Relaxed structures: Mn2CoAl2B2

Films of Mn2CoAl2B2 with (100) faces were cut to different thicknesses. Each has the bulk's composition, and bare surfaces. Indices refer to the conventional cell of the ordered crystal (Cmmm). The in-plane lattice was held at the bulk's, and all atoms relaxed.

The (100) surface of Mn2CoAl2B2 (Cmmm), 4.3 Å film, spin-polarized, relaxed in r2SCAN:
21
Lattice="16.6921 0 0 0 2.8287 0 0 0 15.8508" pbc="T T F"
Mn 5.322 0 6.342
Mn 11.37 0 6.342
Co 8.346 0 6.402
Al 1.46 1.414 6.528
B 3.737 1.414 6.46
B 12.956 1.414 6.46
Al 15.232 1.414 6.528
Co 0 0 7.925
Mn 3.117 0 7.925
Mn 13.575 0 7.925
B 4.708 1.414 7.925
Al 7.009 1.414 7.925
Al 9.683 1.414 7.925
B 11.984 1.414 7.925
Al 1.46 1.414 9.323
Al 15.232 1.414 9.323
Co 8.346 0 9.449
B 3.737 1.414 9.39
B 12.956 1.414 9.39
Mn 5.322 0 9.508
Mn 11.37 0 9.508

The (100) surface of Mn2CoAl2B2 (Cmmm), 4.3 Å film, spin-polarized, relaxed in PBEsol:
21
Lattice="16.6478 0 0 0 2.8158 0 0 0 15.8508" pbc="T T F"
Mn 5.293 0 6.495
Co 8.324 0 6.483
Mn 11.355 0 6.495
Al 1.455 1.408 6.536
B 3.772 1.408 6.461
B 12.876 1.408 6.461
Al 15.193 1.408 6.536
Co 0 0 7.925
Mn 3.128 0 7.925
Mn 13.52 0 7.925
B 4.749 1.408 7.925
Al 6.986 1.408 7.925
Al 9.662 1.408 7.925
B 11.899 1.408 7.925
Al 1.455 1.408 9.315
Al 15.193 1.408 9.315
Mn 5.293 0 9.355
Co 8.324 0 9.367
Mn 11.355 0 9.355
B 3.772 1.408 9.39
B 12.876 1.408 9.39

The (100) surface of Mn2CoAl2B2 (Cmmm), 5.7 Å film, spin-polarized, relaxed in r2SCAN (doubtful: the cells may differ in a second way, such as a distortion that only some of them made, so their differences needn't come from the stated change):
28
Lattice="16.6921 0 0 0 2.8287 0 0 0 17.2761" pbc="T T F"
Al 1.587 1.414 6.231
Al 15.105 1.414 6.231
B 4.043 1.414 6.41
B 12.65 1.414 6.41
Mn 5.572 0 6.547
Mn 11.12 0 6.547
Co 8.346 0 6.758
Co 0 0 7.402
Mn 3.18 0 7.675
Mn 13.512 0 7.675
B 4.777 1.414 8.002
B 11.915 1.414 8.002
Al 7.008 1.414 8.315
Al 9.685 1.414 8.315
Al 1.338 1.414 8.962
Al 15.354 1.414 8.962
B 3.569 1.414 9.275
B 13.123 1.414 9.275
Mn 5.166 0 9.602
Mn 11.527 0 9.602
Co 8.346 0 9.874
Co 0 0 10.518
Mn 2.774 0 10.729
Mn 13.918 0 10.729
B 4.304 1.414 10.867
B 12.389 1.414 10.867
Al 6.759 1.414 11.045
Al 9.933 1.414 11.045

The (100) surface of Mn2CoAl2B2 (Cmmm), 5.7 Å film, spin-polarized, relaxed in PBEsol (doubtful: the cells may differ in a second way, such as a distortion that only some of them made, so their differences needn't come from the stated change):
28
Lattice="16.6478 0 0 0 2.8158 0 0 0 17.2761" pbc="T T F"
Al 1.655 1.408 6.242
Al 14.993 1.408 6.242
B 4.192 1.408 6.42
B 12.456 1.408 6.42
Mn 5.654 0 6.731
Mn 10.994 0 6.731
Co 8.324 0 6.867
Co 0 0 7.235
Mn 3.246 0 7.614
Mn 13.402 0 7.614
B 4.811 1.408 8.056
B 11.836 1.408 8.056
Al 7.03 1.408 8.383
Al 9.618 1.408 8.383
Al 1.294 1.408 8.893
Al 15.354 1.408 8.893
B 3.513 1.408 9.22
B 13.135 1.408 9.22
Mn 5.078 0 9.662
Mn 11.57 0 9.662
Co 8.324 0 10.041
Co 0 0 10.409
Mn 2.67 0 10.545
Mn 13.977 0 10.545
B 4.132 1.408 10.856
B 12.516 1.408 10.856
Al 6.669 1.408 11.034
Al 9.979 1.408 11.034

The (100) surface of Mn2CoAl2B2 (Cmmm), 7.1 Å film, spin-polarized, relaxed in r2SCAN:
35
Lattice="16.6921 0 0 0 2.8287 0 0 0 18.7015" pbc="T T F"
Mn 5.32 0 6.298
Mn 11.372 0 6.298
Co 8.346 0 6.389
B 3.706 1.414 6.411
B 12.986 1.414 6.411
Al 1.472 1.414 6.495
Al 15.22 1.414 6.495
Co 0 0 7.787
Mn 3.094 0 7.908
Mn 13.598 0 7.908
B 4.685 1.414 7.859
Al 6.98 1.414 7.915
Al 9.712 1.414 7.915
B 12.007 1.414 7.859
Mn 5.288 0 9.351
Co 8.346 0 9.351
Mn 11.404 0 9.351
Al 1.37 1.414 9.351
B 3.696 1.414 9.351
B 12.996 1.414 9.351
Al 15.322 1.414 9.351
Mn 3.094 0 10.794
Mn 13.598 0 10.794
B 4.685 1.414 10.842
Al 6.98 1.414 10.786
Al 9.712 1.414 10.786
B 12.007 1.414 10.842
Co 0 0 10.915
Al 1.472 1.414 12.206
Al 15.22 1.414 12.206
Co 8.346 0 12.313
B 3.706 1.414 12.291
B 12.986 1.414 12.291
Mn 5.32 0 12.403
Mn 11.372 0 12.403

The (100) surface of Mn2CoAl2B2 (Cmmm), 7.1 Å film, spin-polarized, relaxed in PBEsol:
35
Lattice="16.6478 0 0 0 2.8158 0 0 0 18.7015" pbc="T T F"
Mn 5.294 0 6.441
Mn 11.353 0 6.441
B 3.748 1.408 6.443
B 12.9 1.408 6.443
Co 8.324 0 6.471
Al 1.472 1.408 6.552
Al 15.176 1.408 6.552
Co 0 0 7.817
Mn 3.109 0 7.895
Mn 13.538 0 7.895
B 4.72 1.408 7.899
Al 6.973 1.408 7.884
Al 9.675 1.408 7.884
B 11.928 1.408 7.899
Mn 5.345 0 9.351
Co 8.324 0 9.351
Mn 11.302 0 9.351
Al 1.389 1.408 9.351
B 3.735 1.408 9.351
B 12.913 1.408 9.351
Al 15.259 1.408 9.351
Mn 3.109 0 10.807
Mn 13.538 0 10.807
B 4.72 1.408 10.802
Al 6.973 1.408 10.817
Al 9.675 1.408 10.817
B 11.928 1.408 10.802
Co 0 0 10.885
Al 1.472 1.408 12.15
Al 15.176 1.408 12.15
Co 8.324 0 12.23
Mn 5.294 0 12.261
Mn 11.353 0 12.261
B 3.748 1.408 12.259
B 12.9 1.408 12.259
